Relaxed point defects in Bi10Mo3O24 (C2)

Each is one defect in a periodic cell, named by the atoms that it adds and removes. Nearby atoms may have rearranged, and its site needn't be the most stable one. Unless it was free, the lattice is the bulk crystal's, which may come from another functional.

Zn in place of one Bi atom (Bi19Mo6O48Zn, charge -1), loosely relaxed in r2SCAN:
74
Lattice="-0.8753 5.6584 8.6854 -0.8753 -5.6584 8.6854 11.8669 2.8292 -0.0284" pbc="T T T"
O 2.409 0.816 0.657
O 9.911 2.187 1.961
O 5.038 1.495 2.667
Bi 0.628 0.04 2.802
O 7.47 0.46 2.98
O 2.177 1.499 3.567
O 2.235 -1.382 3.653
Bi 6.906 2.392 3.901
O -0.398 -1.531 4.329
O 11.422 4.03 4.293
Bi 4.121 -0.494 4.745
O 8.824 1.443 4.997
Bi 1.295 -2.835 5.107
O 8.909 4.279 5.132
Bi 1.302 2.875 5.157
O 3.609 -2.491 5.543
O 6.052 1.267 5.524
Bi 10.437 2.83 5.828
O 3.402 3.405 5.811
O 5.943 4.148 5.868
O 5.962 -1.42 5.977
Bi 7.647 -0.084 6.496
Zn 4.863 2.439 6.484
Bi 7.609 5.414 6.509
O 1.425 -0.32 6.568
Bi 4.94 -3.017 7.074
O -0.491 -3.688 7.242
O -0.479 1.958 7.289
O 3.754 1.004 7.494
O 8.53 -2.051 7.974
Mo 2.398 -0.032 8.011
O 8.444 3.582 7.971
Mo 2.147 5.399 8.068
O 9.536 1.08 8.163
O 9.601 6.774 8.177
O 3.242 -1.504 8.562
Mo 10.955 0.111 8.632
Mo 10.952 5.736 8.681
O 6.927 6.871 8.684
O 6.826 1.227 8.754
O 3.146 4.127 8.793
O 0.427 -1.637 9.031
Mo 7.949 -3.102 9.285
Mo 7.861 2.564 9.313
O 0.451 3.909 9.252
O 1.66 0.859 9.363
O 6.706 -2.091 10.071
O 10.618 -0.816 10.106
O 10.484 4.754 10.069
O 6.685 3.599 10.161
Bi 5.153 -0.15 10.315
Bi 5.164 5.512 10.257
O 8.964 2.14 10.649
Bi 2.425 -2.9 10.834
Bi 2.451 2.728 10.82
O 4.19 1.5 11.382
Bi -0.322 -0.008 11.514
O 4.056 -1.471 11.714
O 4.14 4.242 11.716
O 6.521 0.36 11.814
Bi 8.838 0.005 12.229
O 1.174 1.515 12.198
Bi 8.839 5.665 12.211
O 1.288 -1.403 12.316
Bi 6.009 2.347 12.663
O 10.52 1.323 13.019
O -1.317 1.208 13.06
Bi 3.299 -0.49 13.545
O 7.893 1.404 13.722
O 7.963 4.319 13.79
O 5.122 1.331 14.374
Bi 9.498 2.837 14.559
O 0.143 -0.693 15.437
O 2.505 0.747 15.93

Zn in place of one Bi atom (Bi19Mo6O48Zn, charge +1), loosely relaxed in r2SCAN:
74
Lattice="-0.8753 5.6584 8.6854 -0.8753 -5.6584 8.6854 11.8669 2.8292 -0.0284" pbc="T T T"
O 2.305 0.812 0.745
O 9.845 2.195 1.985
O 4.98 1.462 2.668
Bi 0.59 0.006 2.789
O 7.421 0.397 3.019
O 2.172 -1.476 3.577
O 2.102 1.496 3.553
Bi 6.846 2.373 3.932
O 11.412 1.332 4.327
O -0.384 1.232 4.406
Bi 4.207 -0.505 4.722
O 8.768 1.438 5.012
Bi 1.27 -2.811 5.136
Bi 1.144 2.762 5.154
O 8.925 4.322 5.176
O 3.568 -2.499 5.529
O 5.985 1.163 5.485
O 6.322 3.993 5.717
O 5.953 -1.497 5.871
Bi 10.415 2.807 5.867
O 4.942 3.91 6.24
Bi 7.64 -0.122 6.445
Bi 7.724 5.554 6.546
O 1.256 -0.484 6.614
Zn 5.172 2.134 7.01
Bi 4.894 -3.053 7.062
O -0.563 -3.686 7.237
O 3.578 1.018 7.341
O -0.381 1.964 7.266
O 8.604 -2.126 7.9
Mo 2.304 -0.079 7.981
O 9.373 1.034 8.127
O 8.639 3.708 8.075
Mo 2.08 5.456 8.1
O 9.585 6.652 8.214
O 6.587 1.585 8.397
O 3.204 -1.504 8.536
Mo 10.789 0.057 8.648
O 3.108 4.169 8.745
Mo 10.985 5.67 8.693
O 6.883 6.967 8.727
O 0.233 -1.718 9.171
Mo 7.868 2.63 9.234
Mo 7.942 -3.028 9.283
O 0.419 3.92 9.258
O 1.602 0.767 9.362
O 6.751 -1.899 9.985
O 10.389 -0.927 10.061
O 6.765 3.682 10.142
O 10.624 4.671 10.112
Bi 5.166 5.51 10.229
Bi 5.134 -0.137 10.289
O 8.908 2.052 10.56
Bi 2.389 -2.957 10.837
Bi 2.415 2.766 10.832
Bi -0.3 -0.025 11.535
O 4.039 1.373 11.584
O 4.114 4.181 11.641
O 4.058 -1.393 11.681
O 6.558 0.482 11.683
Bi 8.791 -0.01 12.211
Bi 8.791 5.695 12.179
O 1.305 1.383 12.29
O 1.411 -1.444 12.465
Bi 6.021 2.381 12.703
O -1.304 -1.614 13.04
O -1.302 1.185 13.039
Bi 3.107 -0.107 13.188
O 7.876 1.413 13.738
O 7.975 4.306 13.758
O 5.083 1.264 14.356
Bi 9.514 2.902 14.594
O 0.146 -0.692 15.437
O 2.377 0.882 15.988

Zn in place of one Bi atom (Bi19Mo6O48Zn, charge +3, atomic moments summing to 1.7 μB), loosely relaxed in r2SCAN:
74
Lattice="-0.8753 5.6584 8.6854 -0.8753 -5.6584 8.6854 11.8669 2.8292 -0.0284" pbc="T T T"
O 2.309 0.845 0.707
O 9.988 2.101 1.846
O 5.027 1.475 2.652
Bi 0.6 0.052 2.764
O 7.45 0.474 2.934
O 2.175 -1.488 3.527
O 2.118 1.519 3.552
Bi 6.799 2.293 3.887
O 11.412 1.364 4.298
O -0.399 1.266 4.389
Bi 4.202 -0.554 4.696
O 8.772 1.426 4.973
Bi 1.255 -2.767 5.12
Bi 1.145 2.794 5.114
O 8.916 4.361 5.219
O 3.593 -2.546 5.492
O 5.966 1.152 5.521
O 5.992 -1.506 5.815
Bi 10.417 2.793 5.843
O 6.107 3.948 6.116
Bi 7.701 -0.152 6.408
O 1.19 -0.582 6.602
Bi 7.905 5.742 6.614
O 4.968 3.782 6.689
Bi 4.911 -3.05 7.055
O -0.592 -3.642 7.196
Zn 5.171 1.709 7.209
O -0.274 1.915 7.3
O 3.448 0.971 7.393
O 8.569 -2.083 7.954
Mo 2.182 -0.158 8.02
O 9.569 6.596 7.951
O 8.594 3.718 8.109
Mo 2.093 5.511 8.069
O 9.4 1.077 8.161
O 6.607 1.512 8.49
O 3.151 -1.537 8.564
Mo 10.81 0.087 8.641
Mo 10.993 5.677 8.631
O 3.078 4.188 8.723
O 6.932 6.951 8.657
O 0.284 -1.704 9.131
O 0.366 3.976 9.196
Mo 7.948 -3.038 9.304
Mo 7.865 2.637 9.278
O 1.494 0.712 9.393
O 10.421 -0.884 10.067
O 10.602 4.723 10.058
O 6.767 -2.012 10.173
O 6.748 3.684 10.166
Bi 5.162 5.498 10.179
Bi 5.159 -0.198 10.349
O 8.923 2.104 10.6
Bi 2.406 -2.915 10.83
Bi 2.4 2.81 10.75
Bi -0.339 -0.022 11.453
O 3.989 1.365 11.539
O 4.108 4.18 11.585
O 6.558 0.493 11.722
O 4.043 -1.394 11.756
Bi 8.836 5.691 12.147
Bi 8.8 -0.009 12.221
O 1.311 1.375 12.233
O 1.373 -1.405 12.367
Bi 6.044 2.415 12.732
O -1.274 1.237 12.994
O 10.553 1.254 12.98
Bi 2.954 0.087 13.064
O 7.986 4.284 13.709
O 7.888 1.452 13.793
O 5.132 1.274 14.381
Bi 9.606 2.957 14.575
O 0.167 -0.598 15.385
O 2.45 0.889 15.993

Zn in place of one Bi atom (Bi19Mo6O48Zn, atomic moments summing to 0.9 μB), loosely relaxed in r2SCAN:
74
Lattice="-0.8753 5.6584 8.6854 -0.8753 -5.6584 8.6854 11.8669 2.8292 -0.0284" pbc="T T T"
O 2.387 0.826 0.644
O 9.938 2.169 1.924
O 5.047 1.487 2.64
Bi 0.635 0.042 2.815
O 7.475 0.453 2.979
O 2.234 -1.369 3.636
O 2.18 1.536 3.565
Bi 6.894 2.37 3.886
O -0.408 -1.478 4.34
O -0.363 1.268 4.396
Bi 4.148 -0.506 4.749
O 8.821 1.44 5.015
Bi 1.298 -2.809 5.108
Bi 1.265 2.908 5.07
O 8.905 4.263 5.131
O 3.603 -2.499 5.528
O 6.031 1.262 5.519
O 3.331 3.398 5.829
Bi 10.435 2.83 5.862
O 5.829 4.137 5.913
O 5.956 -1.441 5.983
Bi 7.637 -0.082 6.504
Zn 4.826 2.438 6.475
Bi 7.583 5.399 6.51
O 1.425 -0.353 6.581
Bi 4.919 -3.043 7.068
O -0.497 -3.704 7.236
O -0.363 1.997 7.256
O 3.74 1.02 7.486
O 8.564 -2.062 7.951
Mo 2.398 -0.034 8.015
O 8.437 3.575 7.957
Mo 2.115 5.399 8.059
O 9.618 6.738 8.124
O 9.564 1.098 8.156
O 3.27 -1.492 8.568
Mo 10.965 0.104 8.632
O 6.951 6.858 8.641
Mo 10.984 5.732 8.655
O 6.856 1.208 8.786
O 3.142 4.163 8.799
O 0.455 -1.665 9.029
Mo 7.968 -3.112 9.257
Mo 7.884 2.556 9.321
O 0.431 3.918 9.322
O 1.655 0.847 9.372
O 6.725 -2.104 10.046
O 10.487 4.705 10.001
O 10.609 -0.812 10.106
O 6.707 3.586 10.174
Bi 5.175 5.492 10.244
Bi 5.171 -0.154 10.309
O 8.988 2.132 10.659
Bi 2.45 -2.886 10.797
Bi 2.461 2.732 10.814
O 4.183 1.469 11.41
Bi -0.324 0.042 11.476
O 4.061 -1.476 11.716
O 4.159 4.228 11.714
O 6.531 0.35 11.822
Bi 8.808 0.005 12.237
O 1.167 1.54 12.184
Bi 8.83 5.676 12.222
O 1.297 -1.377 12.285
Bi 5.997 2.343 12.663
O 10.544 1.293 13.029
O 10.544 4.034 13.023
Bi 3.261 -0.449 13.499
O 7.893 1.391 13.744
O 7.956 4.33 13.796
O 5.095 1.301 14.355
Bi 9.482 2.873 14.593
O 0.091 -0.774 15.464
O 2.431 0.747 15.864

Zn in place of one Bi atom (Bi19Mo6O48Zn, charge +2, atomic moments summing to 0.9 μB), loosely relaxed in r2SCAN:
74
Lattice="-0.8753 5.6584 8.6854 -0.8753 -5.6584 8.6854 11.8669 2.8292 -0.0284" pbc="T T T"
O 2.269 0.852 0.718
O 9.961 2.099 1.876
O 4.997 1.47 2.681
Bi 0.602 0.04 2.768
O 7.447 0.468 2.944
O 2.18 -1.47 3.553
O 2.11 1.52 3.557
Bi 6.824 2.316 3.923
O 11.414 1.345 4.309
O -0.393 1.253 4.396
Bi 4.201 -0.53 4.702
O 8.775 1.427 4.986
Bi 1.268 -2.774 5.127
Bi 1.143 2.792 5.123
O 8.919 4.345 5.192
O 3.594 -2.534 5.491
O 5.987 1.129 5.512
O 5.984 -1.506 5.841
Bi 10.41 2.803 5.848
O 6.182 3.966 5.934
Bi 7.684 -0.152 6.425
O 4.98 3.776 6.533
O 1.24 -0.556 6.614
Bi 7.833 5.674 6.578
Bi 4.917 -3.049 7.048
Zn 5.196 1.891 7.137
O -0.585 -3.655 7.212
O -0.307 1.917 7.287
O 3.528 0.947 7.395
O 8.554 -2.103 7.948
Mo 2.242 -0.145 8.021
O 9.557 6.587 8.011
O 8.611 3.696 8.071
Mo 2.068 5.506 8.084
O 9.401 1.059 8.171
O 6.616 1.503 8.49
O 3.17 -1.544 8.579
Mo 10.974 5.667 8.641
Mo 10.815 0.074 8.651
O 6.896 6.947 8.682
O 3.069 4.205 8.751
O 0.279 -1.708 9.152
O 0.352 3.969 9.203
Mo 7.935 -3.054 9.306
Mo 7.866 2.638 9.26
O 1.552 0.737 9.394
O 10.419 -0.902 10.074
O 6.742 3.7 10.13
O 10.597 4.702 10.076
O 6.764 -2.001 10.153
Bi 5.152 5.519 10.192
Bi 5.163 -0.172 10.324
O 8.912 2.118 10.605
Bi 2.4 -2.921 10.84
Bi 2.408 2.803 10.771
Bi -0.33 -0.017 11.472
O 3.998 1.371 11.536
O 4.12 4.186 11.611
O 4.023 -1.369 11.716
O 6.552 0.489 11.723
Bi 8.792 -0.014 12.209
O 1.313 1.386 12.245
Bi 8.831 5.689 12.16
O 1.379 -1.401 12.411
Bi 6.057 2.417 12.726
O -1.285 1.221 13.004
O 10.542 1.244 13.003
Bi 3.004 0.05 13.083
O 7.973 4.278 13.719
O 7.886 1.432 13.77
O 5.116 1.289 14.357
Bi 9.58 2.922 14.566
O 0.154 -0.62 15.394
O 2.401 0.913 16.013

Zr in place of one Bi atom (Bi19Mo6O48Zr, charge +1), loosely relaxed in r2SCAN:
74
Lattice="-0.8753 5.6584 8.6854 -0.8753 -5.6584 8.6854 11.8669 2.8292 -0.0284" pbc="T T T"
O 2.494 0.814 0.724
O 9.987 2.156 1.813
O 5.005 1.506 2.74
Bi 0.586 0.069 2.861
O 7.409 0.488 3.081
O 2.165 -1.353 3.672
O 2.069 1.599 3.655
Bi 6.792 2.432 3.957
O 11.361 1.403 4.349
O -0.339 1.335 4.457
Bi 4.129 -0.433 4.785
Zr 1.189 2.889 5.035
Bi 1.26 -2.786 5.144
O 8.768 1.472 5.051
O 8.856 4.313 5.089
O 3.537 -2.418 5.587
O 5.919 1.384 5.654
O 3.265 3.243 5.713
Bi 10.388 2.835 5.853
O 5.92 -1.374 5.965
O 5.802 4.258 5.974
Bi 7.634 -0.072 6.54
Bi 7.62 5.496 6.506
O 1.027 -0.751 6.767
O 0.48 2.152 6.957
Bi 4.9 -3.005 7.061
Bi 4.782 2.645 7.072
O 3.438 0.59 7.163
O -0.388 -3.718 7.325
O 10.002 6.496 7.677
O 8.495 -2.074 7.943
O 8.366 3.569 7.915
Mo 2.189 -0.337 8.048
O 9.629 1.096 8.101
Mo 2.119 5.415 8.062
Mo -0.444 2.867 8.362
O 3.165 -1.72 8.63
Mo 10.987 0.101 8.674
O 3.225 4.142 8.651
O 7.015 6.87 8.705
O 6.865 1.218 8.806
Mo 7.896 -3.027 9.318
O 0.467 -1.699 9.263
Mo 7.866 2.601 9.323
O 0.578 4 9.29
O 1.768 0.739 9.398
O 10.873 4.5 9.462
O 10.507 -0.848 10.082
O 6.673 -2.053 10.179
O 6.672 3.633 10.153
Bi 5.142 5.542 10.312
Bi 5.114 -0.126 10.355
O 9.017 2.219 10.624
Bi 2.405 -2.9 10.862
Bi 2.445 2.757 10.874
Bi -0.282 0.039 11.483
O 4.14 1.48 11.489
O 4.11 4.239 11.707
O 4.039 -1.437 11.759
O 6.526 0.42 11.796
Bi 8.801 0.051 12.24
O 1.215 1.524 12.222
Bi 8.769 5.702 12.25
O 1.258 -1.347 12.386
Bi 5.97 2.393 12.656
O 10.508 4.062 12.961
O -1.27 -1.577 13.119
Bi 3.127 -0.426 13.471
O 7.906 1.472 13.705
O 7.962 4.39 13.825
O 5.089 1.351 14.346
Bi 9.506 2.876 14.562
O 0.135 -0.768 15.433
O 2.399 0.787 15.852

Zr in place of one Bi atom (Bi19Mo6O48Zr, charge -1, atomic moments summing to 1.8 μB), loosely relaxed in r2SCAN:
74
Lattice="-0.8753 5.6584 8.6854 -0.8753 -5.6584 8.6854 11.8669 2.8292 -0.0284" pbc="T T T"
O 3.054 0.54 0.784
O 9.874 2.23 1.959
Bi 0.61 -0.009 2.824
O 4.972 1.504 2.875
O 7.391 0.552 3.019
O 2.111 1.467 3.533
O 2.148 -1.41 3.656
Bi 6.759 2.409 4.003
O 11.388 1.337 4.273
O 11.408 4.035 4.27
Bi 4.102 -0.527 4.821
Bi 1.268 -2.799 5.117
O 8.768 1.407 5.056
Bi 1.287 2.837 5.103
O 8.878 4.313 5.131
O 3.545 -2.556 5.555
O 3.575 3.128 5.62
O 5.937 1.309 5.676
Bi 10.421 2.828 5.786
O 5.933 -1.49 5.87
O 5.923 4.127 6.166
O 1.442 -0.427 6.42
Bi 7.557 -0.141 6.469
Bi 7.609 5.492 6.54
Bi 4.805 -3.149 7.115
Zr 4.784 2.496 7.101
O -0.721 -3.523 7.202
O -0.37 1.835 7.31
O 3.67 0.857 7.518
O 8.439 -2.057 8.036
Mo 2.366 5.123 8.047
Mo 2.137 -0.234 8.05
O 8.632 3.834 8.131
O 9.802 6.781 8.116
O 9.265 1.158 8.267
O 3.675 3.705 8.449
O 6.488 1.813 8.464
O 3.21 -1.662 8.589
Mo 10.826 0.319 8.571
O 0.316 -1.359 8.726
Mo -0.728 2.916 8.65
O 6.982 6.795 8.694
O 0.748 3.907 8.978
Mo 7.851 -3.096 9.337
Mo 7.818 2.778 9.285
O 1.739 0.788 9.546
O 6.551 -2.158 10.118
O 10.782 -0.594 10.076
O 10.735 4.936 10.137
O 6.757 3.879 10.174
Bi 5.039 -0.179 10.298
Bi 5.049 5.568 10.314
O 8.799 2.195 10.641
Bi 2.446 -2.953 10.844
Bi 2.439 2.617 10.781
Bi -0.266 0.034 11.503
O 4.125 1.443 11.46
O 4.095 -1.466 11.74
O 6.532 0.429 11.667
O 4.128 4.236 11.737
Bi 8.778 0.04 12.207
Bi 8.742 5.698 12.2
O 1.29 -1.413 12.321
O 1.217 1.479 12.254
Bi 5.942 2.373 12.655
O 10.506 1.322 13.015
O 10.509 4.053 12.973
Bi 3.247 -0.497 13.608
O 7.886 1.452 13.677
O 7.908 4.309 13.765
O 5.098 1.269 14.315
Bi 9.479 2.845 14.488
O 0.476 -0.635 15.268
O 2.865 0.51 15.871

Zr in place of one Bi atom (Bi19Mo6O48Zr, charge -3, atomic moments summing to 1.8 μB), loosely relaxed in r2SCAN:
74
Lattice="-0.8753 5.6584 8.6854 -0.8753 -5.6584 8.6854 11.8669 2.8292 -0.0284" pbc="T T T"
O 2.998 0.542 0.787
O 9.894 2.265 1.936
Bi 0.615 0.056 2.806
O 4.992 1.491 2.848
O 7.416 0.574 3.008
O 2.151 1.466 3.538
O 2.148 -1.383 3.645
Bi 6.709 2.414 3.961
O 11.38 1.335 4.238
O 11.427 4.033 4.275
Bi 4.056 -0.508 4.811
O 8.756 1.417 5.046
Bi 1.227 -2.775 5.095
Bi 1.336 2.848 5.105
O 8.878 4.327 5.109
O 3.547 -2.559 5.518
O 3.573 3.141 5.637
O 5.939 1.33 5.67
Bi 10.382 2.824 5.754
O 5.893 -1.43 5.977
O 5.911 4.144 6.132
O 1.531 -0.443 6.375
Bi 7.556 -0.088 6.509
Bi 7.611 5.485 6.525
O 11.025 -0.526 7.022
Bi 4.804 -3.109 7.105
Zr 4.787 2.422 7.169
O -0.367 1.788 7.325
O 3.682 0.821 7.536
O 8.452 -2.055 8.01
Mo 2.338 5.129 8.048
Mo 2.116 -0.345 8.065
O 8.483 3.813 8.1
O 9.826 6.781 8.083
O 9.171 1.142 8.43
O 3.336 -1.749 8.511
O 6.32 1.809 8.514
O 3.624 3.708 8.455
Mo 10.839 0.326 8.588
Mo -0.738 2.891 8.643
O 0.484 -1.44 8.671
O 7.004 6.803 8.711
O 0.735 3.865 8.997
Mo 7.854 -3.074 9.328
Mo 7.898 2.648 9.317
O 1.839 0.7 9.561
O 6.566 -2.121 10.095
O 10.704 4.905 10.113
O -0.997 -3.299 10.229
Bi 5.034 -0.112 10.232
O 6.686 3.773 10.349
Bi 5.19 5.391 10.285
Bi 2.494 -2.947 10.828
O 8.818 2.225 10.839
Bi 2.426 2.629 10.801
O 4.133 1.464 11.442
Bi -0.306 -0.02 11.525
O 6.568 0.496 11.573
O 4.108 -1.441 11.703
O 4.104 4.224 11.762
Bi 8.818 0.131 12.165
O 1.156 1.51 12.215
Bi 8.719 5.668 12.207
O 1.285 -1.415 12.318
Bi 5.978 2.398 12.587
O 10.487 4.05 12.971
O 10.526 1.338 13.052
Bi 3.32 -0.504 13.658
O 7.904 1.474 13.67
O 7.871 4.324 13.778
O 5.119 1.248 14.273
Bi 9.47 2.888 14.509
O 0.407 -0.644 15.286
O 2.825 0.49 15.855

Zr in place of one Bi atom (Bi19Mo6O48Zr, charge -2, atomic moments summing to 2.7 μB), loosely relaxed in r2SCAN:
74
Lattice="-0.8753 5.6584 8.6854 -0.8753 -5.6584 8.6854 11.8669 2.8292 -0.0284" pbc="T T T"
O 3.014 0.535 0.779
O 9.888 2.233 1.948
Bi 0.601 -0.001 2.819
O 4.983 1.479 2.876
O 7.408 0.566 3.018
O 2.114 1.462 3.527
O 2.145 -1.397 3.658
Bi 6.73 2.41 3.971
O 11.383 1.317 4.264
O 11.41 4.024 4.264
Bi 4.059 -0.507 4.806
Bi 1.259 -2.791 5.118
O 8.752 1.414 5.05
Bi 1.318 2.839 5.107
O 8.877 4.333 5.117
O 3.555 -2.556 5.517
O 3.585 3.124 5.622
O 5.946 1.331 5.686
Bi 10.383 2.843 5.777
O 5.909 -1.434 5.942
O 5.905 4.145 6.162
O 1.492 -0.465 6.396
Bi 7.553 -0.106 6.503
Bi 7.613 5.468 6.562
Bi 4.827 -3.129 7.079
O 11.103 -0.655 7.147
Zr 4.807 2.467 7.149
O -0.382 1.792 7.299
O 3.663 0.85 7.542
O 8.469 -2.04 8.032
O 8.494 3.815 8.05
Mo 2.351 5.134 8.036
Mo 2.144 -0.255 8.054
O 9.824 6.767 8.081
O 9.322 1.224 8.356
O 3.631 3.71 8.439
O 6.366 1.813 8.51
O 3.247 -1.68 8.553
Mo 10.863 0.324 8.582
Mo -0.729 2.888 8.633
O 0.397 -1.403 8.728
O 6.98 6.832 8.7
O 0.747 3.873 8.95
Mo 7.859 -3.068 9.338
Mo 7.872 2.701 9.323
O 1.739 0.768 9.525
O 6.586 -2.109 10.121
O 10.804 -0.611 10.071
O 10.721 4.918 10.12
Bi 5.045 -0.13 10.259
O 6.69 3.815 10.3
Bi 5.158 5.441 10.294
Bi 2.487 -2.962 10.842
O 8.811 2.202 10.784
Bi 2.429 2.646 10.792
O 4.124 1.467 11.427
Bi -0.294 0.013 11.524
O 6.539 0.458 11.64
O 4.096 -1.447 11.712
O 4.091 4.228 11.751
Bi 8.789 0.1 12.178
O 1.176 1.507 12.229
Bi 8.733 5.67 12.208
O 1.287 -1.422 12.314
Bi 5.969 2.39 12.595
O 10.521 1.314 13.032
O 10.494 4.045 12.985
Bi 3.287 -0.514 13.646
O 7.9 1.476 13.657
O 7.898 4.326 13.797
O 5.107 1.287 14.291
Bi 9.47 2.842 14.498
O 0.458 -0.624 15.245
O 2.864 0.486 15.875

Zr in place of one Bi atom (Bi19Mo6O48Zr, atomic moments summing to 0.9 μB), loosely relaxed in r2SCAN:
74
Lattice="-0.8753 5.6584 8.6854 -0.8753 -5.6584 8.6854 11.8669 2.8292 -0.0284" pbc="T T T"
O 2.789 0.833 0.738
O 9.962 2.13 1.815
O 4.978 1.505 2.835
Bi 0.582 0.106 2.928
O 7.398 0.522 3.039
Bi 9.612 0.067 3.563
O 2.13 -1.325 3.702
O 2.047 1.628 3.701
Bi 6.751 2.432 4
O 11.329 1.435 4.361
O -0.355 1.365 4.504
Bi 4.151 -0.431 4.846
Bi 1.261 -2.786 5.137
O 8.743 1.462 5.071
Zr 1.171 2.968 5.08
O 8.832 4.319 5.095
O 3.497 -2.425 5.609
O 5.925 1.337 5.676
O 3.293 3.202 5.697
O 5.905 -1.44 5.946
Bi 10.359 2.834 5.877
O 5.806 4.226 6.007
Bi 7.579 -0.103 6.532
Bi 7.602 5.508 6.508
O 0.986 -0.754 6.801
O 0.417 2.166 7.012
Bi 4.797 -3.144 7.089
O 3.404 0.564 7.194
Bi 4.729 2.668 7.156
O -0.309 -3.791 7.399
O 9.927 6.474 7.692
O 8.419 3.61 7.943
O 8.502 -2.103 7.955
O 9.693 1.075 8.03
Mo 2.162 -0.368 8.083
Mo 2.112 5.343 8.057
Mo -0.479 2.929 8.391
O 3.145 -1.756 8.638
O 3.291 3.989 8.619
Mo -0.849 -2.739 8.708
O 6.967 6.874 8.692
O 6.88 1.263 8.779
O 0.563 4.175 9.143
Mo 7.873 -3.04 9.32
O 0.484 -1.694 9.286
Mo 7.848 2.649 9.33
O 1.771 0.717 9.44
O -0.943 1.834 9.667
O 10.492 -0.814 10.101
O 6.648 3.682 10.144
O 6.673 -2.038 10.175
Bi 5.063 5.582 10.309
Bi 5.083 -0.126 10.373
O 9.004 2.232 10.609
Bi 2.453 2.799 10.841
Bi 2.408 -2.892 10.911
O 4.144 1.551 11.424
Bi -0.256 0.075 11.482
O 4.08 4.259 11.718
O 4.054 -1.42 11.773
O 6.51 0.455 11.784
Bi 8.778 0.059 12.245
O 1.218 1.545 12.224
O 1.226 -1.334 12.405
Bi 5.947 2.425 12.67
O 10.497 4.073 12.956
O 10.54 1.265 13.089
Bi 3.112 -0.428 13.585
O 7.887 1.484 13.711
O 7.948 4.38 13.815
O 5.063 1.324 14.312
Bi 9.52 2.871 14.536
O 0.271 -0.814 15.244
O 2.606 0.629 15.78

Zr in place of one Bi atom (Bi19Mo6O48Zr, charge +1), loosely relaxed in HSE06:
74
Lattice="-0.8753 5.6584 8.6854 -0.8753 -5.6584 8.6854 11.8669 2.8292 -0.0284" pbc="T T T"
O 2.513 0.799 0.721
O 9.965 2.158 1.797
O 5.011 1.503 2.737
Bi 0.596 0.09 2.873
O 7.407 0.479 3.086
Bi 9.641 0.061 3.585
O 2.163 -1.345 3.674
O 2.064 1.619 3.661
Bi 6.784 2.405 3.945
O 11.364 1.427 4.346
O -0.331 1.346 4.462
Bi 4.137 -0.453 4.793
O 8.773 1.479 5.045
Zr 1.187 2.903 5.041
Bi 1.264 -2.763 5.125
O 8.867 4.33 5.093
O 3.535 -2.415 5.591
O 5.923 1.386 5.645
O 3.268 3.241 5.708
Bi 10.387 2.841 5.833
O 5.916 -1.374 5.975
O 5.802 4.254 5.98
Bi 7.639 -0.085 6.538
Bi 7.631 5.479 6.505
O 1.049 -0.759 6.793
Bi 4.902 -3.014 7.042
O 0.491 2.18 6.953
Bi 4.784 2.632 7.046
O 3.443 0.58 7.169
O -0.383 -3.719 7.344
O 10.021 6.484 7.661
O 8.333 3.567 7.92
O 8.464 -2.077 7.953
Mo 2.207 -0.335 8.051
O 9.646 1.078 8.082
Mo 2.132 5.42 8.065
Mo -0.438 2.872 8.345
O 3.163 -1.707 8.636
Mo 10.989 0.1 8.673
O 3.22 4.157 8.651
O 7.012 6.892 8.701
O 6.858 1.236 8.799
Mo 7.881 -3.023 9.319
O 0.45 -1.714 9.28
Mo 7.846 2.606 9.318
O 0.548 3.987 9.295
O 1.801 0.729 9.393
O 10.885 4.506 9.421
O 10.502 -0.846 10.059
O 6.662 3.622 10.146
O 6.665 -2.064 10.173
Bi 5.14 5.524 10.335
Bi 5.106 -0.139 10.379
O 8.997 2.216 10.591
Bi 2.399 -2.915 10.873
Bi 2.444 2.749 10.878
Bi -0.273 0.042 11.499
O 4.141 1.48 11.484
O 4.106 4.238 11.719
O 4.03 -1.442 11.769
O 6.52 0.416 11.798
O 1.2 1.544 12.205
Bi 8.8 0.077 12.258
O 1.253 -1.345 12.403
Bi 5.959 2.364 12.654
O 10.511 4.06 12.96
O -1.265 -1.572 13.13
Bi 3.132 -0.463 13.484
O 7.906 1.485 13.694
O 7.976 4.404 13.838
O 5.089 1.349 14.345
Bi 9.51 2.88 14.544
O 0.16 -0.765 15.451
O 2.394 0.782 15.859
